Relaxed point defects in WSe4HfCl2 (C2)

Each is one defect in a periodic cell, named by the atoms that it adds and removes. Nearby atoms may have rearranged, and its site needn't be the most stable one. Unless it was free, the lattice is the bulk crystal's, which may come from another functional.

W in place of one Cl atom (Cl23Hf12Se48W13, charge +2, atomic moments summing to 0.8 μB), loosely relaxed in r2SCAN+rVV10:
96
Lattice="-9.8027 -5.8771 0.0111 -9.8027 5.8771 0.0111 2.5949 0 -19.7535" pbc="T T T"
W -7.184 -5.765 -19.714
W -12.082 -2.831 -19.712
W -8.821 -2.831 -19.71
W -5.546 -2.829 -19.717
W -2.287 -2.829 -19.718
W -13.721 0.12 -19.708
W -10.452 0.113 -19.712
W -7.182 0.12 -19.716
W -3.915 0.114 -19.718
W -0.651 0.119 -19.728
W -8.815 3.045 -19.716
W -5.555 3.047 -19.713
Se -10.449 -3.82 -18.054
Se -7.18 -3.817 -18.061
Se -15.348 -0.878 -18.053
Se -12.093 -0.886 -18.069
Se -8.811 -0.877 -18.063
Se -5.554 -0.883 -18.071
Se -2.275 -0.878 -18.07
Se -10.45 2.06 -18.059
Se -7.183 2.06 -18.055
Se -3.913 2.061 -18.062
Se -8.828 4.991 -18.074
Se -13.716 2.06 -18.045
Se -17.075 -0.132 -15.127
Se -10.541 -0.134 -15.14
Se -3.979 -0.124 -15.025
Cl -11.725 -3.45 -14.605
Cl -8.568 2.433 -14.551
Cl -8.479 -2.669 -14.537
Cl -11.797 3.232 -14.525
Cl -5.217 -3.541 -14.389
Cl -5.357 3.134 -14.265
Se -6.188 -0.257 -14.169
Se -12.525 -0.142 -13.904
Se 0.509 -0.095 -13.938
Hf -10.607 -1.906 -13.12
Hf -10.591 1.594 -13.088
Hf -7.339 -4.312 -13.034
Hf -7.453 4.104 -13.037
Hf -3.989 -1.869 -12.942
Hf -4.09 1.475 -12.92
Se -8.563 -0.089 -12.317
Se -2.044 -0.117 -12.237
Se -15.242 -0.239 -12.098
W -6.101 -0.014 -11.716
Cl -9.35 -3.429 -11.576
Cl -12.685 -2.687 -11.56
Cl -12.582 2.339 -11.555
Cl -6.061 -2.635 -11.472
Cl -9.296 3.159 -11.53
Se -10.501 -0.154 -10.961
Se -17.237 -0.093 -10.877
Se -3.786 -0.303 -10.622
Se -6.354 0.406 -9.282
Se 0.009 0.1 -8.867
Se -13.024 0.103 -8.835
Cl -7.679 -3.267 -8.207
Cl -4.499 -2.453 -8.18
Cl -10.925 -2.412 -8.187
Cl -10.964 2.635 -8.215
Cl -4.384 2.687 -8.213
Cl -7.673 3.494 -8.236
Se -8.207 0.085 -7.79
Se -14.932 0.098 -7.479
Se -1.911 0.108 -7.532
Hf -6.447 1.897 -6.769
Hf -9.758 -4.074 -6.716
Hf -12.961 -1.601 -6.69
Hf -12.971 1.803 -6.695
Hf -9.753 4.268 -6.728
Hf -6.475 -1.751 -6.627
Se -4.612 0.075 -6.092
Se -17.606 0.104 -5.906
Se -11.013 0.116 -5.92
Cl -8.542 -2.379 -5.252
Cl -8.516 2.581 -5.32
Cl -11.781 -3.261 -5.217
Cl -5.245 3.431 -5.219
Cl -11.801 3.47 -5.231
Cl -5.239 -3.272 -5.145
Se -6.461 0.12 -4.663
Se -12.936 0.1 -4.584
Se 0.063 0.083 -4.618
Se -9.782 -3.813 -1.61
Se -6.516 -3.817 -1.624
Se -14.685 -0.878 -1.61
Se -11.407 -0.885 -1.605
Se -8.147 -0.877 -1.617
Se -4.876 -0.885 -1.618
Se -1.614 -0.879 -1.624
Se -13.052 2.063 -1.608
Se -9.781 2.06 -1.624
Se -6.516 2.063 -1.616
Se -3.246 2.062 -1.632
Se -8.142 4.992 -1.611

W in place of one Cl atom (Cl23Hf12Se48W13, charge -2, atomic moments summing to 0.9 μB), loosely relaxed in r2SCAN+rVV10:
96
Lattice="-9.8027 -5.8771 0.0111 -9.8027 5.8771 0.0111 2.5949 0 -19.7535" pbc="T T T"
Se -5.586 -1.002 -18.167
Se -2.302 -0.991 -18.153
Se -10.465 -3.937 -18.141
Se -7.206 -3.921 -18.146
Se -15.372 -0.992 -18.13
Se -12.109 -0.993 -18.13
Se -8.838 -0.989 -18.146
Se -7.207 1.944 -18.138
Se -3.939 1.945 -18.141
Se -13.738 1.953 -18.129
Se -10.472 1.96 -18.146
Se -8.843 4.885 -18.141
Se -4.196 -0.172 -15.303
Se -10.438 0.032 -15.181
Se -16.962 0.067 -15.106
Cl -11.467 -3.262 -14.8
Cl -11.709 3.237 -14.662
Cl -5.14 -3.397 -14.485
Cl -8.24 -2.423 -14.458
Cl -8.42 2.458 -14.468
Cl -5.316 3.215 -14.416
Se 0.526 0.021 -13.967
Se -12.472 -0.127 -13.907
Hf -3.57 1.551 -13.59
Hf -3.941 -1.651 -13.178
Hf -10.327 -1.654 -13.143
Hf -10.554 1.692 -13.06
Hf -7.384 4.295 -13.054
Hf -7.205 -4.221 -12.914
Se -1.909 -0.08 -12.529
Se -15.116 -0.142 -12.246
Se -5.471 0.408 -12.249
Se -8.592 0.032 -12.077
Cl -12.554 2.554 -11.662
Cl -9.391 -3.367 -11.626
Cl -9.266 3.29 -11.564
Cl -5.956 -2.623 -11.513
Cl -13.128 -2.858 -11.448
Se -10.67 -0.1 -10.972
Se -17.225 -0.04 -10.695
W -4.562 1.2 -10.066
Se -2.935 -0.239 -9.695
Se 0.135 0.064 -9.074
Se -6.459 0.159 -8.959
Se -13.064 0.105 -8.761
Cl -7.808 -3.207 -8.286
Cl -11.103 -2.469 -8.197
Cl -11.116 2.648 -8.177
Cl -7.814 3.387 -8.217
Cl -4.59 -2.498 -8.094
Cl -4.553 2.667 -8.118
Se -15.022 0.056 -7.483
Se -8.828 0.078 -7.371
Se -2.061 0.079 -7.135
Hf -9.822 -4.14 -6.853
Hf -9.841 4.304 -6.815
Hf -6.683 -1.609 -6.726
Hf -6.782 1.724 -6.675
Hf -12.987 -1.535 -6.572
Hf -13.075 1.79 -6.599
Se -17.642 0.083 -5.998
Se -10.936 0.1 -5.807
Se -4.749 0.088 -5.814
Cl -8.643 -2.552 -5.268
Cl -11.873 -3.244 -5.163
Cl -5.432 -3.232 -5.206
Cl -8.669 2.711 -5.208
Cl -5.412 3.384 -5.248
Cl -11.894 3.404 -5.126
Se 0.075 0.09 -4.657
Se -6.771 0.04 -4.581
Se -13.255 0.109 -4.569
Se -9.809 -3.925 -1.699
Se -6.536 -3.938 -1.708
Se -14.713 -0.997 -1.679
Se -11.445 -0.991 -1.705
Se -8.181 -0.996 -1.697
Se -4.903 -0.992 -1.712
Se -1.633 -0.987 -1.707
Se -3.276 1.949 -1.708
Se -13.071 1.956 -1.69
Se -9.804 1.95 -1.705
Se -6.536 1.957 -1.694
Se -8.163 4.881 -1.69
W -8.169 -2.947 -0.051
W -4.905 -2.934 -0.053
W -9.812 0.004 -0.051
W -3.268 -0.001 -0.056
W 0.001 0.004 -0.052
W -11.438 -2.935 -0.045
W -16.336 0.002 -0.027
W -13.073 0.003 -0.039
W -6.536 0 -0.05
W -11.431 2.942 -0.043
W -8.171 2.936 -0.038
W -4.901 2.937 -0.039

Se in place of one Hf atom (Cl24Hf11Se49W12, charge -2), loosely relaxed in r2SCAN+rVV10:
96
Lattice="-9.8027 -5.8771 0.0111 -9.8027 5.8771 0.0111 2.5949 0 -19.7535" pbc="T T T"
Se -10.451 -3.89 -18.097
Se -7.178 -3.881 -18.118
Se -15.356 -0.951 -18.087
Se -12.093 -0.954 -18.099
Se -8.815 -0.952 -18.111
Se -5.56 -0.955 -18.115
Se -2.284 -0.949 -18.114
Se -13.722 1.99 -18.092
Se -10.453 1.993 -18.102
Se -7.189 1.99 -18.094
Se -3.918 1.991 -18.105
Se -8.826 4.916 -18.111
Se -7.4 -5.559 -15.26
Se -10.388 -0.039 -15.194
Se -3.994 -0.043 -15.145
Cl -4.923 3.236 -14.611
Cl -11.796 3.343 -14.575
Cl -11.51 -3.494 -14.496
Cl -5.231 -3.323 -14.507
Cl -8.365 -2.425 -14.457
Cl -8.588 2.582 -14.433
Se -12.439 -0.07 -14.06
Se -5.911 0.041 -13.808
Se 0.864 -0.17 -13.685
Hf -10.479 -1.681 -13.084
Hf -10.51 1.736 -13.098
Hf -7.245 -4.127 -12.979
Hf -3.987 -1.707 -13.026
Hf -3.945 1.733 -13.029
Se -15.134 -0.047 -12.504
Se -1.989 -0.04 -12.255
Se -8.576 0.076 -12.168
Se -7.217 4.539 -12.015
Cl -12.798 2.294 -11.707
Cl -9.303 -3.313 -11.57
Cl -12.488 -2.517 -11.594
Cl -6.067 -2.472 -11.524
Cl -9.765 3.278 -11.362
Cl -5.709 2.357 -11.339
Se -10.571 -0.032 -10.957
Se -3.839 -0.149 -10.853
Se -17.248 0.229 -10.253
Se 0.016 -0.007 -9.037
Se -13.101 -0.05 -8.85
Se -6.496 -0.034 -8.822
Cl -7.739 -3.338 -8.225
Cl -4.46 -2.566 -8.171
Cl -11.012 -2.534 -8.213
Cl -11.02 2.446 -8.214
Cl -7.733 3.261 -8.235
Cl -4.435 2.461 -8.145
Se -14.999 -0.05 -7.476
Se -8.446 -0.049 -7.535
Se -1.997 -0.054 -7.444
Hf -9.834 -4.24 -6.817
Hf -9.821 4.151 -6.83
Hf -13.046 -1.759 -6.711
Hf -6.499 -1.744 -6.697
Hf -13.045 1.667 -6.718
Hf -6.509 1.673 -6.703
Se -17.658 -0.042 -6.009
Se -11.091 -0.044 -5.905
Se -4.543 -0.041 -5.823
Cl -8.576 -2.614 -5.27
Cl -8.579 2.524 -5.276
Cl -11.82 -3.373 -5.223
Cl -5.298 -3.408 -5.212
Cl -11.824 3.278 -5.225
Cl -5.307 3.318 -5.198
Se 0.048 -0.052 -4.671
Se -13.024 -0.048 -4.595
Se -6.586 -0.042 -4.609
Se -9.786 -3.889 -1.668
Se -6.517 -3.893 -1.673
Se -14.692 -0.95 -1.651
Se -11.413 -0.956 -1.657
Se -4.88 -0.954 -1.667
Se -1.62 -0.951 -1.674
Se -8.158 -0.948 -1.665
Se -13.055 1.992 -1.66
Se -9.784 1.99 -1.67
Se -6.52 1.994 -1.664
Se -3.254 1.988 -1.678
Se -8.145 4.919 -1.659
W -9.783 -5.838 -0.009
W -14.683 -2.901 -0.001
W -11.418 -2.902 -0.009
W -8.145 -2.898 -0.02
W -4.884 -2.9 -0.014
W -16.322 0.043 0.005
W -13.052 0.043 -0.004
W -9.783 0.048 -0.01
W -6.518 0.044 -0.013
W -3.248 0.044 -0.018
W -11.416 2.975 -0.01
W -8.152 2.978 -0.003

Se in place of one Hf atom (Cl24Hf11Se49W12, charge -4), loosely relaxed in r2SCAN+rVV10:
96
Lattice="-9.8027 -5.8771 0.0111 -9.8027 5.8771 0.0111 2.5949 0 -19.7535" pbc="T T T"
W -8.866 -2.98 -19.692
W -5.598 -2.977 -19.698
W -13.764 -0.033 -19.704
W -10.496 -0.028 -19.701
W -7.227 -0.028 -19.702
W -3.962 -0.03 -19.712
W -0.688 -0.025 -19.714
W -12.131 2.906 -19.698
W -8.859 2.907 -19.709
W -5.597 2.907 -19.713
W -2.323 2.906 -19.727
W -7.225 5.842 -19.703
Se -5.598 -1.028 -18.051
Se -2.32 -1.018 -18.059
Se -3.956 1.925 -18.067
Se -10.5 -3.963 -18.039
Se -7.23 -3.974 -18.028
Se -15.389 -1.026 -18.044
Se -12.133 -1.032 -18.049
Se -8.861 -1.021 -18.048
Se -13.758 1.907 -18.036
Se -10.49 1.924 -18.046
Se -7.225 1.921 -18.038
Se -8.861 4.846 -18.05
Se -3.967 0.009 -15.28
Se -10.547 -0.009 -15.181
Se -16.955 -0.358 -15.064
Se 0.492 0.493 -14.873
Cl -5.309 -3.305 -14.794
Cl -11.933 3.252 -14.68
Cl -4.871 3.309 -14.747
Cl -11.587 -3.379 -14.581
Cl -8.37 -2.223 -14.61
Cl -8.763 2.64 -14.474
Se -5.938 0.119 -14.035
Se -12.546 -0.065 -13.936
Hf -7.306 -4.206 -13.381
Hf -4.09 -1.689 -13.202
Hf -10.495 -1.669 -13.103
Hf -10.6 1.784 -13.084
Hf -3.992 1.765 -13.098
Se -2.017 -0.074 -12.46
Se -7.423 5.124 -12.284
Se -8.637 0.107 -12.201
Se -15.109 0.251 -12.171
Cl -9.283 -3.499 -11.815
Cl -6.207 -2.397 -11.844
Cl -12.887 2.396 -11.742
Cl -12.439 -2.602 -11.592
Cl -5.78 2.472 -11.582
Cl -9.827 3.302 -11.389
Se -3.901 -0.119 -11.045
Se -10.607 -0.042 -10.947
Se -17.068 0.133 -9.973
Se 0.292 0.005 -8.971
Se -13.017 -0.002 -8.816
Se -6.384 -0.001 -8.774
Cl -10.921 -2.491 -8.179
Cl -10.926 2.479 -8.165
Cl -7.659 -3.239 -8.134
Cl -4.367 -2.532 -8.125
Cl -4.355 2.523 -8.125
Cl -7.647 3.256 -8.142
Se -8.335 0.001 -7.476
Se -14.907 -0.005 -7.41
Se -1.964 -0.011 -7.371
Hf -9.744 -4.217 -6.79
Hf -9.744 4.204 -6.785
Hf -12.951 -1.711 -6.685
Hf -12.949 1.703 -6.68
Hf -6.39 -1.687 -6.624
Hf -6.392 1.699 -6.641
Se -17.559 -0.003 -5.917
Se -10.989 -0.007 -5.87
Se -4.364 0.001 -5.789
Cl -5.197 -3.375 -5.154
Cl -11.725 -3.311 -5.182
Cl -8.489 -2.583 -5.199
Cl -8.484 2.578 -5.205
Cl -11.728 3.294 -5.166
Cl -5.199 3.37 -5.154
Se -12.918 -0.007 -4.553
Se -6.513 0.005 -4.567
Se 0.11 -0.004 -4.626
Se -9.828 -3.959 -1.596
Se -6.564 -3.959 -1.612
Se -14.725 -1.017 -1.608
Se -11.45 -1.035 -1.59
Se -8.196 -1.03 -1.602
Se -4.918 -1.027 -1.608
Se -1.656 -1.021 -1.62
Se -13.096 1.923 -1.6
Se -9.827 1.911 -1.615
Se -6.561 1.918 -1.615
Se -3.285 1.914 -1.625
Se -8.187 4.848 -1.61

Se in place of one Hf atom (Cl24Hf11Se49W12, charge -1, atomic moments summing to 0.7 μB), loosely relaxed in r2SCAN+rVV10:
96
Lattice="-9.8027 -5.8771 0.0111 -9.8027 5.8771 0.0111 2.5949 0 -19.7535" pbc="T T T"
Se -10.445 -3.886 -18.092
Se -7.171 -3.875 -18.12
Se -12.088 -0.952 -18.098
Se -5.554 -0.953 -18.113
Se -15.349 -0.947 -18.089
Se -8.811 -0.947 -18.105
Se -2.278 -0.946 -18.109
Se -13.717 1.993 -18.089
Se -10.447 1.997 -18.099
Se -7.182 1.992 -18.09
Se -3.911 1.992 -18.103
Se -8.82 4.92 -18.109
Se -7.38 -5.544 -15.273
Se -10.442 -0.004 -15.161
Se -3.999 -0.047 -15.12
Cl -4.935 3.253 -14.617
Cl -11.54 -3.478 -14.474
Cl -5.237 -3.321 -14.477
Cl -8.413 -2.415 -14.473
Cl -11.794 3.349 -14.515
Cl -8.581 2.573 -14.352
Se -12.454 -0.049 -13.976
Se 0.796 -0.126 -13.769
Se -5.922 0.041 -13.793
Hf -10.506 -1.679 -13.054
Hf -7.293 -4.089 -13.004
Hf -3.996 -1.698 -12.995
Hf -10.54 1.73 -13.035
Hf -3.962 1.746 -13.03
Se -15.274 -0.144 -12.583
Se -2.014 -0.033 -12.208
Se -7.424 4.396 -12.194
Se -8.595 0.062 -12.147
Cl -9.326 -3.324 -11.56
Cl -12.514 -2.515 -11.573
Cl -12.802 2.323 -11.644
Cl -6.075 -2.516 -11.51
Cl -5.768 2.423 -11.365
Cl -9.777 3.294 -11.299
Se -10.573 -0.04 -10.909
Se -3.896 -0.084 -10.844
Se -17.138 0.199 -10.5
Se 0.011 -0.03 -8.956
Se -13.079 -0.056 -8.855
Se -6.503 -0.038 -8.855
Cl -7.713 -3.377 -8.241
Cl -10.986 -2.557 -8.213
Cl -4.444 -2.576 -8.201
Cl -10.996 2.455 -8.204
Cl -4.427 2.469 -8.175
Cl -7.714 3.281 -8.238
Se -14.985 -0.052 -7.499
Se -8.437 -0.053 -7.546
Se -1.93 -0.054 -7.511
Hf -9.781 -4.222 -6.784
Hf -9.774 4.122 -6.788
Hf -13.031 -1.766 -6.719
Hf -6.487 -1.756 -6.733
Hf -13.032 1.665 -6.725
Hf -6.495 1.671 -6.731
Se -17.628 -0.048 -5.971
Se -11.085 -0.048 -5.912
Se -4.549 -0.046 -5.888
Cl -8.548 -2.596 -5.27
Cl -8.552 2.496 -5.267
Cl -11.805 -3.395 -5.24
Cl -5.28 -3.401 -5.237
Cl -11.812 3.296 -5.24
Cl -5.286 3.302 -5.222
Se 0.059 -0.054 -4.662
Se -13.021 -0.052 -4.605
Se -6.527 -0.052 -4.624
Se -9.781 -3.883 -1.662
Se -6.51 -3.889 -1.67
Se -11.408 -0.951 -1.651
Se -4.872 -0.952 -1.658
Se -8.15 -0.942 -1.661
Se -1.615 -0.948 -1.666
Se -13.049 1.995 -1.653
Se -9.779 1.992 -1.663
Se -6.514 1.996 -1.658
Se -3.247 1.99 -1.671
Se -8.139 4.922 -1.653
Se -14.686 -0.948 -1.646
W -9.777 -5.834 -0.006
W -14.677 -2.898 0.003
W -11.414 -2.897 -0.004
W -8.137 -2.893 -0.017
W -4.878 -2.897 -0.008
W -16.315 0.047 0.007
W -13.046 0.046 0.002
W -6.511 0.046 -0.008
W -3.242 0.048 -0.011
W -9.778 0.051 -0.004
W -11.409 2.978 -0.005
W -8.146 2.98 0.001

Se in place of one Hf atom (Cl24Hf11Se49W12, charge -3, atomic moments summing to 0.6 μB), relaxed in r2SCAN+rVV10:
96
Lattice="-9.8027 -5.8771 0.0111 -9.8027 5.8771 0.0111 2.5949 0 -19.7535" pbc="T T T"
Se -10.467 -3.948 -18.082
Se -7.199 -3.946 -18.089
Se -15.361 -1.01 -18.088
Se -12.104 -1.012 -18.084
Se -8.831 -1.008 -18.089
Se -5.572 -1.014 -18.092
Se -2.295 -1.004 -18.095
Se -13.732 1.927 -18.075
Se -10.464 1.939 -18.085
Se -7.2 1.933 -18.075
Se -3.93 1.938 -18.096
Se -8.836 4.861 -18.098
Se -16.972 -0.074 -15.248
Se -10.463 -0.013 -15.209
Se -3.995 0.007 -15.247
Cl -5.273 -3.319 -14.7
Cl -11.891 3.301 -14.656
Cl -4.917 3.32 -14.688
Cl -11.583 -3.399 -14.578
Cl -8.376 -2.382 -14.61
Se 0.514 0.31 -14.584
Cl -8.707 2.702 -14.47
Se -12.475 -0.056 -13.997
Se -5.955 0.097 -13.98
Hf -7.269 -4.241 -13.228
Hf -4.076 -1.689 -13.157
Hf -10.473 -1.68 -13.121
Hf -10.551 1.79 -13.109
Hf -4.017 1.769 -13.075
Se -2.04 -0.051 -12.395
Se -8.596 0.102 -12.241
Se -15.073 0.196 -12.203
Se -7.377 5.069 -12.03
Cl -9.288 -3.479 -11.751
Cl -6.189 -2.413 -11.768
Cl -12.858 2.368 -11.749
Cl -12.455 -2.562 -11.616
Cl -5.783 2.435 -11.516
Cl -9.823 3.324 -11.397
Se -3.9 -0.125 -10.986
Se -10.56 -0.043 -10.977
Se -17.132 0.223 -9.897
Se 0.182 0.012 -8.952
Se -13.061 -0.024 -8.799
Se -6.437 -0.021 -8.755
Cl -10.97 -2.516 -8.163
Cl -10.97 2.465 -8.159
Cl -7.718 -3.256 -8.115
Cl -4.417 -2.55 -8.109
Cl -4.401 2.499 -8.11
Cl -7.696 3.253 -8.148
Se -8.386 -0.019 -7.461
Se -14.939 -0.026 -7.392
Se -1.984 -0.035 -7.359
Hf -9.793 -4.226 -6.754
Hf -9.784 4.178 -6.768
Hf -12.991 -1.737 -6.667
Hf -12.988 1.687 -6.666
Hf -6.439 -1.709 -6.607
Hf -6.446 1.692 -6.638
Se -17.606 -0.02 -5.92
Se -11.031 -0.029 -5.861
Se -4.445 -0.014 -5.763
Cl -11.765 -3.335 -5.16
Cl -8.528 -2.597 -5.175
Cl -8.523 2.557 -5.199
Cl -11.763 3.274 -5.153
Cl -5.239 -3.392 -5.142
Cl -5.244 3.347 -5.142
Se -6.543 -0.006 -4.553
Se 0.082 -0.032 -4.609
Se -12.959 -0.029 -4.545
Se -6.533 -3.946 -1.653
Se -1.631 -1.008 -1.657
Se -9.799 1.927 -1.652
Se -3.264 1.93 -1.66
Se -9.799 -3.941 -1.644
Se -14.699 -1.006 -1.64
Se -11.423 -1.015 -1.634
Se -8.169 -1.01 -1.641
Se -4.894 -1.013 -1.648
Se -13.069 1.938 -1.637
Se -6.532 1.936 -1.647
Se -8.156 4.861 -1.645
W -11.431 -2.959 0.012
W -8.163 -2.958 0.008
W -16.328 -0.015 0.014
W -13.063 -0.013 0.015
W -9.796 -0.012 0.012
W -6.53 -0.014 0.006
W -3.261 -0.014 -0.002
W -14.7 2.922 0.018
W -11.426 2.919 0.008
W -8.165 2.918 0.007
W -4.893 2.922 0
W -9.794 5.861 0.005

Se in place of one W atom (Cl24Hf12Se49W11, charge -2), loosely relaxed in r2SCAN+rVV10:
96
Lattice="-9.8027 -5.8771 0.0111 -9.8027 5.8771 0.0111 2.5949 0 -19.7535" pbc="T T T"
W -8.905 -2.882 -19.727
W -13.71 0.098 -19.732
Se -10.539 -3.855 -18.074
Se -7.199 -3.764 -18.086
Se -12.163 -0.964 -18.051
Se -2.248 -0.956 -18.059
Se -8.882 -0.94 -18.114
Se -5.523 -0.94 -18.138
Se -15.37 -0.797 -18.082
Se 0.952 -0.802 -18.11
Se -13.682 2.036 -18.071
Se -10.384 1.974 -18.141
Se -4.024 1.976 -18.148
Se -7.199 2.49 -17.745
Se -10.543 -0.102 -15.157
Se -17.08 -0.075 -15.07
Se -4.022 -0.087 -15.133
Cl -11.775 -3.441 -14.501
Cl -5.234 -3.427 -14.474
Cl -8.494 -2.628 -14.486
Cl -8.499 2.466 -14.471
Cl -11.761 3.282 -14.503
Cl -5.228 3.278 -14.477
Se -12.516 -0.07 -13.818
Se -5.962 -0.075 -13.821
Se 0.581 -0.074 -13.786
Hf -7.275 -4.245 -12.96
Hf -10.56 -1.786 -13.035
Hf -4.011 -1.781 -13.016
Hf -10.558 1.624 -13.031
Hf -4.014 1.628 -13.014
Hf -7.276 4.1 -12.961
Se -15.109 -0.075 -12.174
Se -8.602 -0.081 -12.226
Se -2.047 -0.076 -12.216
Cl -9.337 -3.399 -11.52
Cl -12.602 -2.605 -11.537
Cl -6.061 -2.585 -11.515
Cl -6.066 2.433 -11.518
Cl -12.597 2.457 -11.536
Cl -9.339 3.249 -11.52
Se -10.529 -0.079 -10.891
Se -3.974 -0.076 -10.874
Se -17.091 -0.075 -10.804
Se -13.037 -0.076 -8.859
Se 0.08 -0.075 -8.928
Se -6.482 -0.079 -8.842
Cl -7.674 -3.4 -8.212
Cl -10.95 -2.585 -8.218
Cl -4.409 -2.605 -8.196
Cl -10.945 2.433 -8.215
Cl -4.414 2.457 -8.197
Cl -7.672 3.249 -8.212
Se -1.902 -0.075 -7.558
Se -14.964 -0.076 -7.517
Se -8.409 -0.081 -7.507
Hf -9.736 -4.245 -6.772
Hf -9.735 4.099 -6.772
Hf -13 -1.781 -6.717
Hf -6.451 -1.786 -6.697
Hf -12.997 1.628 -6.719
Hf -6.453 1.624 -6.702
Se -17.591 -0.074 -5.947
Se -11.05 -0.075 -5.911
Se -4.496 -0.071 -5.915
Cl -11.777 -3.426 -5.258
Cl -8.513 2.465 -5.262
Cl -11.783 3.277 -5.256
Cl -5.236 -3.442 -5.232
Cl -8.517 -2.628 -5.246
Cl -5.251 3.282 -5.23
Se 0.069 -0.076 -4.663
Se -12.989 -0.087 -4.6
Se -6.468 -0.102 -4.576
Se -9.812 2.491 -1.989
Se -6.472 -3.854 -1.659
Se -14.763 -0.956 -1.674
Se -4.848 -0.964 -1.682
Se -1.641 -0.797 -1.651
Se -3.328 2.035 -1.662
Se -9.812 -3.764 -1.647
Se -11.489 -0.941 -1.597
Se -8.128 -0.939 -1.619
Se -17.963 -0.802 -1.623
Se -12.987 1.976 -1.585
Se -6.626 1.974 -1.592
W -9.803 -5.683 0.01
W -14.758 -2.861 0.013
W -8.106 -2.882 -0.006
W -4.848 -2.861 0.007
W -13.157 -0.026 0.012
W -6.448 -0.026 0.008
W -3.3 0.097 -0.001
Se -9.802 0.982 0.01
W -11.322 3.141 0.01
W -8.284 3.141 0.009

Se in place of one W atom (Cl24Hf12Se49W11, charge -4), loosely relaxed in r2SCAN+rVV10:
96
Lattice="-9.8027 -5.8771 0.0111 -9.8027 5.8771 0.0111 2.5949 0 -19.7535" pbc="T T T"
W -8.884 -2.917 -19.732
W -10.56 -0.07 -19.734
Se -10.533 -3.881 -18.075
Se -7.202 -3.807 -18.078
Se -8.898 -0.973 -18.098
Se -5.531 -0.972 -18.137
Se -2.251 -0.992 -18.057
Se -15.368 -0.834 -18.085
Se 0.953 -0.838 -18.105
Se -10.383 1.938 -18.138
Se -4.028 1.934 -18.149
Se -13.686 2.002 -18.076
Se -12.171 -0.997 -18.049
Se -7.2 2.455 -17.746
Se -17.032 -0.054 -15.05
Se -10.573 -0.073 -15.031
Se -3.963 -0.062 -15.01
Cl -11.762 -3.358 -14.379
Cl -5.213 -3.387 -14.415
Cl -8.493 -2.577 -14.424
Cl -8.499 2.458 -14.412
Cl -11.752 3.243 -14.382
Cl -5.21 3.278 -14.418
Se 0.54 -0.054 -13.802
Se -12.489 -0.051 -13.674
Se -5.989 -0.055 -13.722
Hf -7.285 -4.227 -12.971
Hf -7.285 4.123 -12.973
Hf -10.528 -1.739 -12.869
Hf -4.002 -1.731 -12.887
Hf -10.528 1.622 -12.865
Hf -4.003 1.619 -12.886
Se -8.527 -0.058 -12.173
Se -2.019 -0.056 -12.202
Se -15.119 -0.054 -12.143
Cl -9.328 -3.433 -11.469
Cl -6.073 -2.619 -11.47
Cl -6.077 2.509 -11.474
Cl -9.33 3.324 -11.47
Cl -12.594 -2.592 -11.425
Cl -12.591 2.483 -11.424
Se -17.062 -0.055 -10.827
Se -10.569 -0.057 -10.696
Se -4.089 -0.055 -10.705
Se -6.421 -0.056 -9.072
Se -12.933 -0.054 -8.988
Se 0.039 -0.055 -8.914
Cl -7.687 -3.438 -8.276
Cl -10.938 -2.609 -8.255
Cl -4.412 -2.605 -8.307
Cl -10.935 2.501 -8.25
Cl -4.414 2.498 -8.307
Cl -7.686 3.33 -8.274
Se -8.499 -0.057 -7.552
Se -1.897 -0.054 -7.587
Se -14.969 -0.055 -7.544
Hf -6.49 -1.732 -6.887
Hf -6.49 1.616 -6.89
Hf -9.728 -4.226 -6.769
Hf -12.999 -1.737 -6.818
Hf -12.999 1.627 -6.819
Hf -9.728 4.123 -6.767
Se -4.526 -0.051 -6.075
Se -11.012 -0.054 -5.984
Se -17.558 -0.053 -5.945
Cl -5.256 -3.354 -5.36
Cl -5.264 3.24 -5.357
Cl -11.793 -3.399 -5.306
Cl -8.515 -2.584 -5.317
Cl -8.51 2.468 -5.326
Cl -11.798 3.292 -5.302
Se -13.065 -0.061 -4.71
Se -6.442 -0.071 -4.717
Se 0.042 -0.053 -4.682
Se -9.811 2.456 -1.989
Se -6.479 -3.879 -1.656
Se -9.809 -3.807 -1.653
Se -14.761 -0.992 -1.672
Se -4.841 -0.998 -1.684
Se -3.325 2.001 -1.654
Se -11.485 -0.977 -1.597
Se -8.116 -0.97 -1.632
Se -17.964 -0.837 -1.626
Se -1.643 -0.834 -1.647
Se -12.983 1.933 -1.582
Se -6.626 1.938 -1.595
W -9.803 -5.72 0.011
W -14.764 -2.897 0.016
W -8.128 -2.914 0.001
W -4.843 -2.896 0.006
W -6.45 -0.069 0.002
W -16.307 0.064 0.018
W -3.3 0.063 0.004
Se -9.797 0.932 0.009
W -11.322 3.104 0.012
W -8.283 3.103 0.007
